Relaxed crystal structures

Ti2FeRu4RhB2 (P4/mbm), relaxed in r2SCAN:
{"group": "P4/mbm", "cell": {"a": 9.11, "c": 2.984}, "sites": [["Ti", "4g", 0.1786, 0.6786, 0], ["Fe", "2a", 0, 0, 0], ["Ru", "8j", 0.0714, 0.2139, 0.5], ["Rh", "2c", 0, 0.5, 0.5], ["B", "4g", 0.3731, 0.8731, 0]]}

Ti2FeRu2Rh3B2 (Pbam), relaxed in r2SCAN:
{"group": "Pbam", "cell": {"a": 9.045, "b": 9.213, "c": 2.992}, "sites": [["Ti", "4g", 0.1771, 0.3211, 0], ["Fe", "2a", 0, 0, 0], ["Ru", "4h", 0.0718, 0.7856, 0.5], ["Rh", "2d", 0, 0.5, 0.5], ["Rh", "4h", 0.2145, 0.0709, 0.5], ["B", "4g", 0.1229, 0.6287, 0]]}
